Relaxed structures: R3m InSe(0001) on F-43m BeTe(111)B

4 cells of InSe(0001) on 4 of BeTe(111)B, with [11-20] along [10-1]; the film is strained by −0.8% and −0.8% in the plane and +0.7% along its normal. The learned potential PET-MAD placed the film on the substrate, for up to three pairs of terminations. DFT then relaxed up to 6 Å on each side of the interface, with the rest of the substrate held and the rest of the film rigid, and the same atoms of each slab alone.

The interface (28 Be, 24 In, 24 Se and 28 Te atoms), relaxed in r2SCAN+rVV10:
104
Lattice="7.983 0 0 -3.9915 6.9135 0 0 0 60.48" pbc="T T F"
Te 0.004 0.136 7.643
Be 3.994 2.433 7.587
Te -1.877 3.388 7.642
Te 1.883 3.387 7.642
Be -2.108 5.694 7.587
Be 2.116 5.693 7.586
Te 0.005 6.91 7.702
Be -1.995 3.456 10.1
Be 2 3.457 10.1
Be -3.987 6.91 10.101
Be 0.004 6.913 10.2
Te 1.993 1.155 10.961
Te 5.999 1.155 10.961
Te 0.003 4.599 10.961
Te 3.996 4.608 10.953
Be 1.996 1.152 13.39
Be 5.987 1.152 13.39
Be 0 4.609 13.39
Be 3.991 4.609 13.39
Te 0 2.304 14.204
Te 3.991 2.304 14.204
Te -1.996 5.761 14.204
Te 1.996 5.761 14.204
Be 0 2.304 16.649
Be 3.991 2.304 16.649
Be -1.996 5.761 16.649
Be 1.996 5.761 16.649
Te 0 0 17.463
Te 3.991 0 17.463
Te -1.996 3.457 17.463
Te 1.996 3.457 17.463
Be 0 0 19.908
Be 3.991 0 19.908
Be -1.996 3.457 19.908
Be 1.996 3.457 19.908
Te 1.996 1.152 20.723
Te 5.987 1.152 20.723
Te 0 4.609 20.723
Te 3.991 4.609 20.723
Be 1.996 1.152 23.167
Be 5.987 1.152 23.167
Be 0 4.609 23.167
Be 3.991 4.609 23.167
Te 3.988 2.306 23.866
Te -0.004 2.306 24.018
Te -1.999 5.762 24.022
Te 1.991 5.763 24.018
Be 3.98 2.305 26.188
Be -0.013 2.199 26.483
Be -2.109 5.821 26.488
Be 2.077 5.818 26.483
Te 3.973 0.053 27.317
Te 2.019 3.438 27.314
Te 5.926 3.436 27.317
Te 7.962 0.006 27.433
Be 3.972 2.308 28.38
Se -0.025 2.31 30.507
Se -2.007 5.745 30.508
Se 1.96 5.746 30.507
Se 3.967 2.297 30.64
In 1.891 1.099 31.82
In 6.038 1.099 31.821
In -0.025 4.601 31.817
In 3.966 4.692 31.821
In 1.959 1.145 34.61
In 5.952 1.145 34.61
In -0.036 4.603 34.598
In 3.956 4.604 34.61
Se -0.034 2.297 35.891
Se 3.958 2.297 35.891
Se -2.029 5.754 35.891
Se 1.962 5.754 35.891
Se 1.962 3.45 39.017
Se 5.954 3.45 39.017
Se -0.033 6.907 39.017
Se 3.958 6.907 39.017
In -0.033 2.298 40.305
In 3.958 2.298 40.305
In -2.029 5.754 40.305
In 1.962 5.754 40.305
In -0.034 2.297 43.093
In 3.958 2.297 43.093
In -2.03 5.754 43.093
In 1.962 5.754 43.093
Se 1.962 3.45 44.38
Se 5.954 3.45 44.38
Se -0.034 6.906 44.38
Se 3.958 6.906 44.38
Se 1.962 1.145 47.506
Se 5.954 1.145 47.506
Se -0.033 4.602 47.506
Se 3.958 4.602 47.506
In 1.962 3.45 48.794
In 5.954 3.45 48.794
In -0.033 6.907 48.794
In 3.958 6.907 48.794
In 1.966 3.455 51.583
In 5.958 3.455 51.583
In -0.03 6.912 51.583
In 3.962 6.912 51.583
Se 1.966 1.152 52.873
Se 5.958 1.152 52.873
Se -0.029 4.608 52.873
Se 3.962 4.608 52.873

The strained slab of R3m InSe(0001) alone (24 In and 24 Se atoms), relaxed in r2SCAN+rVV10:
48
Lattice="7.983 0 0 -3.9915 6.9135 0 0 0 35.84" pbc="T T F"
Se -0.043 2.298 6.746
Se 3.948 2.299 6.747
Se -2.039 5.756 6.747
Se 1.953 5.756 6.747
In 1.952 1.147 8.036
In 5.944 1.148 8.036
In -0.042 4.604 8.035
In 3.948 4.604 8.036
In 1.947 1.141 10.827
In 5.939 1.141 10.827
In -0.049 4.598 10.826
In 3.943 4.598 10.827
Se -0.049 2.294 12.111
Se 3.942 2.294 12.111
Se -2.045 5.75 12.111
Se 1.947 5.75 12.111
Se 1.947 3.446 15.238
Se 5.939 3.446 15.238
Se -0.049 6.903 15.238
Se 3.943 6.903 15.238
In -0.049 2.294 16.526
In 3.943 2.294 16.526
In -2.045 5.751 16.526
In 1.947 5.751 16.526
In -0.049 2.294 19.314
In 3.942 2.294 19.314
In -2.045 5.75 19.314
In 1.947 5.75 19.314
Se 1.947 3.446 20.601
Se 5.938 3.446 20.601
Se -0.049 6.903 20.601
Se 3.942 6.903 20.601
Se 1.947 1.142 23.727
Se 5.939 1.142 23.727
Se -0.049 4.599 23.727
Se 3.943 4.599 23.727
In 1.947 3.446 25.015
In 5.939 3.446 25.015
In -0.049 6.903 25.015
In 3.943 6.903 25.015
In 1.951 3.452 27.804
In 5.942 3.452 27.804
In -0.045 6.909 27.804
In 3.947 6.909 27.804
Se 1.951 1.148 29.094
Se 5.943 1.148 29.094
Se -0.045 4.605 29.094
Se 3.947 4.605 29.094

The interface (28 Be, 24 In, 24 Se and 28 Te atoms), relaxed in r2SCAN+rVV10:
104
Lattice="7.983 0 0 -3.9915 6.9135 0 0 0 64" pbc="T T F"
Te 5.963 3.17 7.68
Be 5.987 3.401 9.889
Be 1.998 3.535 10.727
Be 0.058 6.884 10.745
Be 3.943 6.885 10.743
Te 2.001 1.167 10.929
Te -0.06 4.577 10.988
Te 4.057 4.577 10.995
Te 5.992 1.202 11.057
Be 1.995 1.154 13.521
Be 5.987 1.15 13.531
Be -0.003 4.609 13.501
Be 3.993 4.609 13.503
Te 0 2.304 14.293
Te 3.991 2.304 14.293
Te -1.996 5.761 14.293
Te 1.996 5.761 14.293
Be 0 2.304 16.738
Be 3.991 2.304 16.738
Be -1.996 5.761 16.738
Be 1.996 5.761 16.738
Te 0 0 17.552
Te 3.991 0 17.552
Te -1.996 3.457 17.552
Te 1.996 3.457 17.552
Be 0 0 19.997
Be 3.991 0 19.997
Be -1.996 3.457 19.997
Be 1.996 3.457 19.997
Te 1.996 1.152 20.811
Te 5.987 1.152 20.811
Te 0 4.609 20.811
Te 3.991 4.609 20.811
Be 1.996 1.152 23.256
Be 5.987 1.152 23.256
Be 0 4.609 23.256
Be 3.991 4.609 23.256
Te 0 2.304 24.07
Te 3.991 2.304 24.07
Te -1.996 5.761 24.07
Te 1.996 5.761 24.07
Be 0 2.285 26.515
Be 3.99 2.307 26.508
Be -2.017 5.776 26.515
Be 2.016 5.776 26.515
Te -0.003 0.005 27.31
Te -1.982 3.471 27.324
Te 1.976 3.472 27.326
Te -0.003 6.898 27.325
Be -0.004 0.008 29.73
Be 3.985 0.556 29.664
Be 2.469 3.189 29.667
Be 5.506 3.191 29.662
Te 1.955 1.143 30.714
Te 6.016 1.141 30.715
Te 3.984 4.658 30.712
Se 4 2.342 33.997
Se 0.009 2.351 34
Se -1.98 5.795 33.999
Se 2 5.795 34.002
In 2.006 1.193 35.277
In 5.992 1.194 35.278
In 0.008 4.649 35.298
In 4 4.644 35.279
In 2.002 1.192 38.063
In 5.994 1.192 38.063
In 0.007 4.649 38.074
In 3.998 4.649 38.063
Se 0.009 2.343 39.349
Se 4 2.343 39.349
Se -1.987 5.8 39.349
Se 2.004 5.8 39.349
Se 0.009 0.039 42.475
Se 4 0.039 42.475
Se -1.987 3.496 42.475
Se 2.005 3.496 42.475
In 0.009 2.344 43.763
In 4 2.344 43.763
In -1.987 5.801 43.763
In 2.005 5.801 43.763
In 0.008 2.343 46.55
In 4 2.343 46.55
In -1.987 5.8 46.55
In 2.004 5.8 46.55
Se 0.009 0.039 47.838
Se 4 0.039 47.838
Se -1.987 3.496 47.838
Se 2.004 3.496 47.838
Se 2.005 1.192 50.964
Se 5.996 1.192 50.964
Se 0.009 4.648 50.964
Se 4 4.648 50.964
In 0.009 0.039 52.252
In 4 0.039 52.252
In -1.987 3.496 52.252
In 2.005 3.496 52.252
In 0.013 0.045 55.041
In 4.004 0.045 55.041
In -1.983 3.501 55.041
In 2.008 3.501 55.041
Se 2.009 1.198 56.331
Se 6 1.198 56.331
Se 0.013 4.654 56.331
Se 4.004 4.654 56.331
